Relaxed structures from a DFT study of HfCl4 adsorbed on fluorinated monoclinic HfO2(001), with 7.6 bridging F per nm²

They can include metastable forms and reference structures, such as a clean host or a free molecule. Learned potentials proposed many of the starting structures, and made any amorphous part.

A slab (Cl4F16Hf33O56), relaxed in r2SCAN+rVV10 with the first 28 atoms held:
109
Lattice="10.179 0 0 0 10.3684 0 0 0 31" pbc="T T F"
F 4.031 1.17 5
F 9.121 1.17 5
F 4.032 6.354 5
F 9.121 6.354 5
O 4.256 3.743 5.235
O 9.346 3.743 5.235
O 4.256 8.927 5.235
O 9.346 8.927 5.235
F 1.398 0.967 5.609
F 6.487 0.967 5.609
F 1.398 6.151 5.609
F 6.488 6.151 5.609
Hf 3.034 4.912 6.149
Hf 8.123 4.912 6.149
Hf 3.034 10.096 6.149
Hf 8.123 10.096 6.149
Hf 0.001 2.387 6.374
Hf 5.09 2.387 6.374
Hf 0.001 7.572 6.374
Hf 5.09 7.572 6.374
O 1.676 3.53 6.748
O 6.765 3.53 6.748
O 1.676 8.714 6.748
O 6.765 8.714 6.748
O 3.606 1.24 7.465
O 8.695 1.24 7.466
O 3.606 6.424 7.466
O 8.695 6.424 7.465
O 4.035 3.889 7.78
O 9.128 3.889 7.773
O 4.038 9.072 7.764
O 9.128 9.072 7.765
O 0.853 1.6 8.262
O 5.942 1.601 8.26
O 0.853 6.781 8.264
O 5.938 6.784 8.271
Hf 2.456 2.778 8.671
Hf 7.547 2.779 8.668
Hf 2.461 7.957 8.661
Hf 7.551 7.957 8.661
Hf 4.707 0.227 9.104
Hf 9.791 0.227 9.108
Hf 4.715 5.406 9.125
Hf 9.806 5.406 9.116
O 1.264 9.399 9.444
O 6.357 9.402 9.44
O 1.283 4.226 9.459
O 6.37 4.226 9.453
O 3.137 1.325 10.054
O 8.227 1.328 10.052
O 3.138 6.511 10.07
O 8.233 6.505 10.056
O 3.61 9.032 10.326
O 8.697 9.027 10.331
O 8.717 3.849 10.354
O 3.62 3.85 10.376
O 0.393 0.952 10.941
O 5.484 0.951 10.938
O 0.399 6.126 10.962
O 5.478 6.121 10.974
Hf 2.06 4.948 11.317
Hf 7.157 4.945 11.314
Hf 2.05 10.141 11.267
Hf 7.137 10.127 11.276
Hf 4.311 2.395 11.743
Hf 9.393 2.408 11.734
Hf 4.274 7.582 11.721
Hf 9.347 7.559 11.724
O 0.876 3.519 12.107
O 5.954 3.523 12.102
O 0.8 8.751 12.117
O 5.888 8.752 12.109
O 2.721 1.284 12.637
O 7.821 1.282 12.629
O 7.777 6.481 12.641
O 2.69 6.48 12.685
O 3.138 9.129 12.89
O 8.234 9.12 12.902
O 3.197 3.947 13.005
O 8.285 3.95 12.957
O 0.004 1.613 13.64
O 5.092 1.61 13.635
O 4.998 6.879 13.649
O 10.102 6.859 13.633
Hf 1.608 7.973 13.931
Hf 1.671 2.737 14.01
Hf 6.8 2.733 13.995
Hf 6.731 7.963 13.999
Hf 8.816 0.237 14.248
Hf 3.731 0.247 14.251
Hf 3.792 5.451 14.332
Hf 8.786 5.471 14.395
F 5.371 4.133 14.642
F 0.275 4.122 14.686
F 0.308 9.407 14.756
F 5.377 9.406 14.778
O 7.372 6.544 15.14
O 2.533 1.421 15.189
O 7.59 1.376 15.175
O 2.253 6.5 15.201
F 2.753 9.069 15.331
F 7.788 3.937 15.411
F 7.869 9.108 15.366
F 2.62 4.042 15.502
Cl 4.55 5.854 16.811
Cl 9.808 6.099 16.771
Hf 2.063 5.829 17.144
Cl 1.896 3.925 18.471
Cl 2.133 7.63 18.575

A slab (Cl4F16Hf33O56), relaxed in r2SCAN+rVV10 with the first 28 atoms held:
109
Lattice="10.179 0 0 0 10.3684 0 0 0 31" pbc="T T F"
F 4.031 1.17 5
F 9.121 1.17 5
F 4.032 6.354 5
F 9.121 6.354 5
O 4.256 3.743 5.235
O 9.346 3.743 5.235
O 4.256 8.927 5.235
O 9.346 8.927 5.235
F 1.398 0.967 5.609
F 6.487 0.967 5.609
F 1.398 6.151 5.609
F 6.488 6.151 5.609
Hf 3.034 4.912 6.149
Hf 8.123 4.912 6.149
Hf 3.034 10.096 6.149
Hf 8.123 10.096 6.149
Hf 0.001 2.387 6.374
Hf 5.09 2.387 6.374
Hf 0.001 7.572 6.374
Hf 5.09 7.572 6.374
O 1.676 3.53 6.748
O 6.765 3.53 6.748
O 1.676 8.714 6.748
O 6.765 8.714 6.748
O 3.606 1.24 7.465
O 8.695 1.24 7.466
O 3.606 6.424 7.466
O 8.695 6.424 7.465
O 4.039 3.889 7.773
O 9.125 3.889 7.78
O 4.038 9.072 7.765
O 9.127 9.072 7.764
O 0.853 1.601 8.259
O 5.942 1.6 8.262
O 0.849 6.784 8.271
O 5.943 6.781 8.264
Hf 2.457 2.779 8.668
Hf 7.545 2.778 8.671
Hf 2.462 7.958 8.661
Hf 7.551 7.958 8.661
Hf 4.702 0.227 9.108
Hf 9.796 0.228 9.104
Hf 4.717 5.406 9.116
Hf 9.804 5.407 9.124
O 1.267 9.403 9.44
O 6.353 9.399 9.444
O 1.281 4.227 9.453
O 6.373 4.226 9.459
O 3.138 1.328 10.052
O 8.227 1.326 10.054
O 3.144 6.506 10.057
O 8.227 6.512 10.069
O 3.608 9.028 10.332
O 8.7 9.032 10.326
O 3.628 3.849 10.354
O 8.71 3.851 10.376
O 0.395 0.952 10.938
O 5.482 0.952 10.941
O 0.389 6.121 10.973
O 5.489 6.127 10.962
Hf 2.068 4.945 11.314
Hf 7.15 4.949 11.317
Hf 2.048 10.128 11.276
Hf 7.14 10.142 11.267
Hf 4.304 2.408 11.734
Hf 9.401 2.396 11.743
Hf 4.258 7.56 11.724
Hf 9.364 7.583 11.721
O 0.864 3.524 12.102
O 5.966 3.52 12.107
O 0.799 8.753 12.109
O 5.889 8.752 12.117
O 2.732 1.283 12.629
O 7.811 1.285 12.637
O 2.688 6.481 12.641
O 7.78 6.481 12.685
O 3.145 9.121 12.902
O 8.228 9.13 12.89
O 8.287 3.948 13.005
O 3.196 3.951 12.956
O 0.004 1.611 13.635
O 5.095 1.614 13.639
O 5.014 6.859 13.633
O 10.089 6.879 13.648
Hf 6.698 7.975 13.93
Hf 1.711 2.735 13.995
Hf 6.761 2.738 14.01
Hf 1.642 7.964 13.999
Hf 3.727 0.238 14.248
Hf 8.821 0.248 14.25
Hf 8.881 5.452 14.332
Hf 3.698 5.472 14.394
F 0.281 4.134 14.643
F 5.364 4.122 14.686
F 0.287 9.407 14.778
F 5.398 9.408 14.755
O 2.285 6.546 15.141
O 2.501 1.378 15.174
O 7.624 1.423 15.189
O 7.344 6.503 15.201
F 7.842 9.072 15.331
F 2.698 3.939 15.411
F 2.779 9.11 15.366
F 7.709 4.045 15.502
Cl 9.643 5.86 16.81
Cl 4.722 6.095 16.773
Hf 7.157 5.841 17.147
Cl 7.005 3.946 18.487
Cl 7.225 7.653 18.563

A slab (Cl4F16Hf33O56), relaxed in r2SCAN+rVV10 with the first 28 atoms held:
109
Lattice="10.179 0 0 0 10.3684 0 0 0 31" pbc="T T F"
F 4.031 1.17 5
F 9.121 1.17 5
F 4.032 6.354 5
F 9.121 6.354 5
O 4.256 3.743 5.235
O 9.346 3.743 5.235
O 4.256 8.927 5.235
O 9.346 8.927 5.235
F 1.398 0.967 5.609
F 6.487 0.967 5.609
F 1.398 6.151 5.609
F 6.488 6.151 5.609
Hf 3.034 4.912 6.149
Hf 8.123 4.912 6.149
Hf 3.034 10.096 6.149
Hf 8.123 10.096 6.149
Hf 0.001 2.387 6.374
Hf 5.09 2.387 6.374
Hf 0.001 7.572 6.374
Hf 5.09 7.572 6.374
O 1.676 3.53 6.748
O 6.765 3.53 6.748
O 1.676 8.714 6.748
O 6.765 8.714 6.748
O 3.606 1.24 7.465
O 8.695 1.24 7.466
O 3.606 6.424 7.466
O 8.695 6.424 7.465
O 4.039 3.889 7.773
O 9.125 3.889 7.78
O 4.038 9.072 7.765
O 9.127 9.072 7.764
O 0.853 1.601 8.259
O 5.942 1.6 8.262
O 0.849 6.784 8.271
O 5.943 6.781 8.264
Hf 2.457 2.779 8.668
Hf 7.545 2.778 8.67
Hf 2.462 7.958 8.661
Hf 7.551 7.958 8.661
Hf 4.702 0.227 9.108
Hf 9.796 0.228 9.104
Hf 4.717 5.406 9.116
Hf 9.804 5.407 9.124
O 1.267 9.403 9.44
O 6.353 9.399 9.444
O 1.28 4.227 9.453
O 6.372 4.226 9.459
O 3.138 1.328 10.052
O 8.227 1.326 10.054
O 3.144 6.506 10.057
O 8.227 6.512 10.069
O 3.608 9.028 10.331
O 8.7 9.032 10.326
O 3.628 3.849 10.354
O 8.71 3.851 10.376
O 0.395 0.952 10.938
O 5.482 0.953 10.941
O 0.389 6.121 10.973
O 5.489 6.127 10.961
Hf 2.068 4.945 11.314
Hf 7.15 4.949 11.317
Hf 2.048 10.128 11.276
Hf 7.14 10.142 11.267
Hf 4.304 2.408 11.734
Hf 9.401 2.396 11.743
Hf 4.257 7.56 11.724
Hf 9.364 7.582 11.721
O 0.864 3.525 12.102
O 5.965 3.52 12.107
O 0.799 8.753 12.108
O 5.889 8.753 12.117
O 2.732 1.283 12.629
O 7.811 1.285 12.637
O 2.688 6.481 12.641
O 7.779 6.481 12.685
O 3.145 9.121 12.902
O 8.228 9.13 12.89
O 8.287 3.948 13.005
O 3.196 3.951 12.957
O 0.004 1.611 13.635
O 5.094 1.614 13.639
O 5.014 6.859 13.632
O 10.089 6.879 13.648
Hf 6.697 7.975 13.93
Hf 1.711 2.735 13.995
Hf 6.76 2.739 14.011
Hf 1.642 7.965 13.999
Hf 3.727 0.238 14.248
Hf 8.82 0.248 14.25
Hf 8.881 5.452 14.332
Hf 3.698 5.472 14.394
F 0.281 4.134 14.643
F 5.364 4.122 14.687
F 0.287 9.407 14.777
F 5.397 9.408 14.755
O 2.284 6.546 15.14
O 2.501 1.378 15.174
O 7.623 1.423 15.189
O 7.343 6.502 15.2
F 7.842 9.072 15.331
F 2.698 3.939 15.411
F 2.779 9.11 15.366
F 7.71 4.044 15.501
Cl 9.641 5.861 16.811
Cl 4.721 6.101 16.773
Hf 7.156 5.844 17.147
Cl 6.997 3.945 18.482
Cl 7.225 7.653 18.565

A slab (Cl4F16Hf33O56), relaxed in r2SCAN+rVV10 with the first 28 atoms held:
109
Lattice="10.179 0 0 0 10.3684 0 0 0 31" pbc="T T F"
F 4.031 1.17 5
F 9.121 1.17 5
F 4.032 6.354 5
F 9.121 6.354 5
O 4.256 3.743 5.235
O 9.346 3.743 5.235
O 4.256 8.927 5.235
O 9.346 8.927 5.235
F 1.398 0.967 5.609
F 6.487 0.967 5.609
F 1.398 6.151 5.609
F 6.488 6.151 5.609
Hf 3.034 4.912 6.149
Hf 8.123 4.912 6.149
Hf 3.034 10.096 6.149
Hf 8.123 10.096 6.149
Hf 0.001 2.387 6.374
Hf 5.09 2.387 6.374
Hf 0.001 7.572 6.374
Hf 5.09 7.572 6.374
O 1.676 3.53 6.748
O 6.765 3.53 6.748
O 1.676 8.714 6.748
O 6.765 8.714 6.748
O 3.606 1.24 7.465
O 8.695 1.24 7.466
O 3.606 6.424 7.466
O 8.695 6.424 7.465
O 4.035 3.889 7.78
O 9.128 3.889 7.773
O 4.038 9.072 7.764
O 9.128 9.072 7.765
O 0.853 1.6 8.262
O 5.943 1.601 8.26
O 0.853 6.781 8.264
O 5.939 6.784 8.271
Hf 2.456 2.778 8.671
Hf 7.547 2.779 8.668
Hf 2.461 7.957 8.661
Hf 7.551 7.957 8.661
Hf 4.707 0.227 9.104
Hf 9.791 0.227 9.108
Hf 4.715 5.407 9.125
Hf 9.806 5.406 9.116
O 1.264 9.399 9.445
O 6.357 9.402 9.441
O 1.283 4.226 9.459
O 6.37 4.227 9.453
O 3.137 1.326 10.054
O 8.227 1.328 10.053
O 3.138 6.512 10.07
O 8.233 6.506 10.057
O 3.61 9.032 10.326
O 8.697 9.027 10.332
O 8.718 3.849 10.354
O 3.62 3.851 10.376
O 0.393 0.952 10.941
O 5.484 0.952 10.938
O 0.399 6.127 10.962
O 5.478 6.121 10.974
Hf 2.06 4.949 11.318
Hf 7.158 4.945 11.314
Hf 2.05 10.141 11.268
Hf 7.137 10.128 11.276
Hf 4.312 2.395 11.743
Hf 9.394 2.408 11.735
Hf 4.275 7.582 11.722
Hf 9.347 7.559 11.725
O 0.876 3.519 12.107
O 5.954 3.524 12.102
O 0.8 8.752 12.118
O 5.888 8.753 12.109
O 2.721 1.284 12.638
O 7.822 1.282 12.629
O 7.778 6.481 12.641
O 2.69 6.48 12.685
O 3.139 9.129 12.89
O 8.235 9.12 12.902
O 3.197 3.947 13.006
O 8.286 3.95 12.957
O 0.005 1.613 13.639
O 5.093 1.61 13.635
O 4.999 6.879 13.648
O 10.103 6.859 13.633
Hf 1.608 7.973 13.931
Hf 1.671 2.737 14.01
Hf 6.8 2.734 13.995
Hf 6.731 7.964 13.999
Hf 8.817 0.237 14.249
Hf 3.731 0.247 14.251
Hf 3.792 5.451 14.333
Hf 8.787 5.471 14.395
F 5.371 4.133 14.643
F 0.274 4.121 14.686
F 0.308 9.407 14.756
F 5.377 9.406 14.779
O 7.373 6.545 15.14
O 2.534 1.423 15.189
O 7.591 1.377 15.175
O 2.255 6.502 15.202
F 2.753 9.071 15.332
F 7.787 3.938 15.411
F 7.869 9.109 15.367
F 2.619 4.044 15.503
Cl 4.552 5.856 16.811
Cl 9.81 6.096 16.773
Hf 2.065 5.832 17.146
Cl 1.905 3.932 18.478
Cl 2.134 7.636 18.573

A slab (Cl4F16Hf33O56), relaxed in r2SCAN+rVV10 with the first 28 atoms held:
109
Lattice="10.179 0 0 0 10.3684 0 0 0 31" pbc="T T F"
F 4.031 1.17 5
F 9.121 1.17 5
F 4.032 6.354 5
F 9.121 6.354 5
O 4.256 3.743 5.235
O 9.346 3.743 5.235
O 4.256 8.927 5.235
O 9.346 8.927 5.235
F 1.398 0.967 5.609
F 6.487 0.967 5.609
F 1.398 6.151 5.609
F 6.488 6.151 5.609
Hf 3.034 4.912 6.149
Hf 8.123 4.912 6.149
Hf 3.034 10.096 6.149
Hf 8.123 10.096 6.149
Hf 0.001 2.387 6.374
Hf 5.09 2.387 6.374
Hf 0.001 7.572 6.374
Hf 5.09 7.572 6.374
O 1.676 3.53 6.748
O 6.765 3.53 6.748
O 1.676 8.714 6.748
O 6.765 8.714 6.748
O 3.606 1.24 7.465
O 8.695 1.24 7.466
O 3.606 6.424 7.466
O 8.695 6.424 7.465
O 4.038 3.888 7.764
O 9.128 3.888 7.765
O 4.036 9.073 7.779
O 9.128 9.073 7.773
O 0.854 1.597 8.264
O 5.939 1.599 8.271
O 0.852 6.785 8.262
O 5.943 6.785 8.259
Hf 2.461 2.774 8.661
Hf 7.551 2.773 8.661
Hf 2.456 7.962 8.671
Hf 7.547 7.963 8.668
Hf 4.715 0.222 9.125
Hf 9.806 0.222 9.116
Hf 4.707 5.412 9.104
Hf 9.791 5.411 9.107
O 1.264 4.215 9.444
O 6.357 4.218 9.44
O 1.283 9.411 9.458
O 6.37 9.411 9.453
O 3.138 1.327 10.069
O 8.233 1.322 10.057
O 3.137 6.51 10.054
O 8.227 6.512 10.052
O 3.61 3.848 10.326
O 8.697 3.843 10.331
O 3.621 9.035 10.375
O 8.718 9.033 10.354
O 0.393 6.136 10.941
O 5.484 6.136 10.938
O 0.4 0.942 10.961
O 5.479 0.937 10.973
Hf 7.137 4.944 11.276
Hf 2.051 4.957 11.267
Hf 2.061 10.133 11.317
Hf 7.158 10.129 11.314
Hf 4.275 2.398 11.721
Hf 9.347 2.375 11.724
Hf 4.312 7.579 11.743
Hf 9.394 7.592 11.734
O 0.8 3.568 12.117
O 5.888 3.569 12.109
O 0.877 8.703 12.106
O 5.954 8.708 12.101
O 7.778 1.297 12.641
O 2.721 6.469 12.637
O 7.822 6.466 12.629
O 2.69 1.296 12.685
O 3.139 3.945 12.889
O 8.235 3.936 12.902
O 3.198 9.132 13.005
O 8.286 9.134 12.956
O 5 1.694 13.647
O 10.103 1.675 13.633
O 0.005 6.797 13.639
O 5.093 6.795 13.634
Hf 1.608 2.79 13.929
Hf 6.732 2.78 13.999
Hf 1.672 7.922 14.01
Hf 6.801 7.918 13.995
Hf 8.817 5.421 14.248
Hf 3.792 0.267 14.332
Hf 3.731 5.431 14.25
Hf 8.787 0.287 14.394
F 5.371 9.317 14.642
F 0.275 9.306 14.684
F 0.309 4.223 14.755
F 5.377 4.222 14.778
O 7.374 1.361 15.14
O 2.254 1.317 15.201
O 2.535 6.607 15.189
O 7.59 6.561 15.174
F 2.753 3.887 15.331
F 7.869 3.925 15.366
F 7.788 9.122 15.41
F 2.619 9.228 15.501
Cl 4.553 0.673 16.809
Cl 9.81 0.91 16.773
Hf 2.066 0.654 17.146
Cl 1.914 9.123 18.481
Cl 2.137 2.463 18.565
